Relaxed surfaces of In4Ni3K (R-3m)

Miller indices refer to the conventional cell with roughly a = 5.2 Å, c = 50.4 Å. A slab's termination, or an adsorbate's site, needn't be the most stable one. Unless it was free, the lattice is the bulk crystal's, which may come from another functional.

A (0001) slab (8 In, 2 K and 6 Ni atoms), relaxed in r2SCAN+rVV10:
16
Lattice="5.2006 0 0 -2.6003 4.5039 0 0 0 28.0783" pbc="T T F"
K 0 0 7.73
In 2.6 1.501 9.715
In 0 3.003 9.714
In 0 0 11.863
Ni 2.6 0 11.898
Ni -1.3 2.252 11.898
Ni 1.3 2.252 11.898
In 2.6 1.501 14.039
In 0 3.003 14.039
In 0 0 16.215
Ni 2.6 0 16.181
Ni -1.3 2.252 16.181
Ni 1.3 2.252 16.181
In 2.6 1.501 18.364
In 0 3.003 18.364
K 0 0 20.348
